Relaxed structures: P42/mnm IrO2(100) on Fm-3m Ir(110)

3 cells of IrO2(100) on 4 of Ir(110), with [01-1] along [1-10]; the film is strained by −0.9% and −1.0% in the plane and +1.4% along its normal. The learned potential PET-MAD placed the film on the substrate, for up to three pairs of terminations. DFT then relaxed up to 6 Å on each side of the interface, with the rest of the substrate held and the rest of the film rigid, and the same atoms of each slab alone.

The interface (54 Ir and 36 O atoms), relaxed in r2SCAN+rVV10:
90
Lattice="5.4201 0 0 0 7.6652 0 0 0 38.4" pbc="T T F"
Ir 0.005 3.831 6.521
Ir 2.715 3.831 6.521
Ir 0.005 7.664 6.521
Ir 2.715 7.664 6.521
Ir 1.359 1.916 7.72
Ir 4.069 1.916 7.72
Ir 1.359 5.748 7.72
Ir 4.069 5.748 7.72
Ir 0.002 0 9.119
Ir 2.712 0 9.119
Ir 0.002 3.832 9.119
Ir 2.712 3.832 9.119
Ir 1.355 1.916 10.498
Ir 4.065 1.916 10.498
Ir 1.355 5.748 10.498
Ir 4.065 5.748 10.498
Ir 0 0 11.819
Ir 2.71 0 11.819
Ir 0 3.833 11.819
Ir 2.71 3.833 11.819
Ir 1.357 1.908 13.174
Ir 4.064 1.921 13.182
Ir 4.062 5.742 13.177
Ir 1.348 5.755 13.176
Ir 5.419 3.836 14.52
Ir 2.707 7.657 14.532
Ir 2.702 3.836 14.575
Ir 5.42 7.653 14.597
Ir 1.36 1.901 15.873
Ir 4.075 1.894 15.882
Ir 4.054 5.748 15.912
Ir 1.357 5.771 15.882
Ir 2.739 0.022 17.125
Ir 0.025 3.775 17.108
Ir 2.61 3.887 17.281
Ir 0.002 7.659 17.296
O 2.608 1.163 18.75
O 4.266 3.689 18.697
O 0.665 6.462 18.847
Ir 4.387 1.791 19.393
Ir 0.698 4.496 19.427
Ir 2.467 7.006 19.55
O 0.616 2.625 20.18
O 4.188 0.026 20.266
O 2.351 5.173 20.256
O 3.279 2.606 20.948
O 1.459 0.073 21.045
O 5.08 5.173 20.991
Ir 1.585 1.913 21.727
Ir 3.402 4.424 21.741
Ir 5.195 7.004 21.765
O 5.357 1.155 22.569
O 1.748 3.7 22.56
O 3.547 6.236 22.575
O 2.643 1.143 23.193
O 4.465 3.689 23.191
O 0.845 6.247 23.205
Ir 4.283 1.899 24.018
Ir 0.674 4.452 24.019
Ir 2.479 7.007 24.018
O 4.108 0.105 24.852
O 0.494 2.66 24.852
O 2.301 5.215 24.852
O 1.397 0.108 25.456
O 3.203 2.663 25.456
O 5.01 5.218 25.456
Ir 1.573 1.904 26.288
Ir 3.38 4.459 26.288
Ir 5.186 7.014 26.288
O 5.366 1.135 27.14
O 1.752 3.69 27.14
O 3.559 6.246 27.14
O 2.657 1.137 27.724
O 4.464 3.692 27.724
O 0.85 6.247 27.724
Ir 4.289 1.899 28.575
Ir 0.675 4.454 28.575
Ir 2.482 7.009 28.575
O 4.129 0.095 29.403
O 0.516 2.65 29.403
O 2.323 5.205 29.403
O 1.408 0.104 30.004
O 3.215 2.659 30.004
O 5.022 5.214 30.004
Ir 1.55 1.924 30.846
Ir 3.357 4.479 30.846
Ir 5.164 7.034 30.846
O 0.203 0.962 31.852
O 2.009 3.518 31.852
O 3.816 6.073 31.852

The strained slab of P42/mnm IrO2(100) alone (18 Ir and 36 O atoms), relaxed in r2SCAN+rVV10:
54
Lattice="5.4201 0 0 0 7.6652 0 0 0 26.88" pbc="T T F"
O 2.788 0.958 6.845
O 4.594 3.513 6.845
O 0.981 6.068 6.845
Ir 4.267 1.828 7.753
Ir 0.654 4.383 7.753
Ir 2.461 6.938 7.753
O 0.538 2.547 8.556
O 2.345 5.102 8.556
O 4.151 7.657 8.556
O 3.264 2.532 9.253
O 5.071 5.087 9.253
O 1.458 7.642 9.253
Ir 1.577 1.81 10.021
Ir 3.384 4.365 10.021
Ir 5.19 6.92 10.021
O 5.364 1.051 10.864
O 1.75 3.606 10.864
O 3.557 6.161 10.864
O 2.659 1.046 11.472
O 4.466 3.601 11.472
O 0.853 6.156 11.472
Ir 4.287 1.81 12.307
Ir 0.674 4.365 12.307
Ir 2.481 6.92 12.307
O 4.111 0.018 13.139
O 0.498 2.573 13.139
O 2.305 5.128 13.139
O 1.401 0.02 13.743
O 3.207 2.575 13.743
O 5.014 5.131 13.743
Ir 1.577 1.816 14.576
Ir 3.383 4.371 14.576
Ir 5.19 6.926 14.576
O 5.369 1.048 15.427
O 1.756 3.603 15.427
O 3.563 6.158 15.427
O 2.661 1.049 16.011
O 4.467 3.604 16.011
O 0.854 6.159 16.011
Ir 4.293 1.812 16.863
Ir 0.679 4.367 16.863
Ir 2.486 6.922 16.863
O 4.133 0.008 17.69
O 0.52 2.563 17.69
O 2.326 5.118 17.69
O 1.412 0.016 18.291
O 3.219 2.571 18.291
O 5.026 5.126 18.291
Ir 1.554 1.837 19.134
Ir 3.361 4.392 19.134
Ir 5.167 6.947 19.134
O 0.207 0.875 20.14
O 2.013 3.43 20.14
O 3.82 5.985 20.14
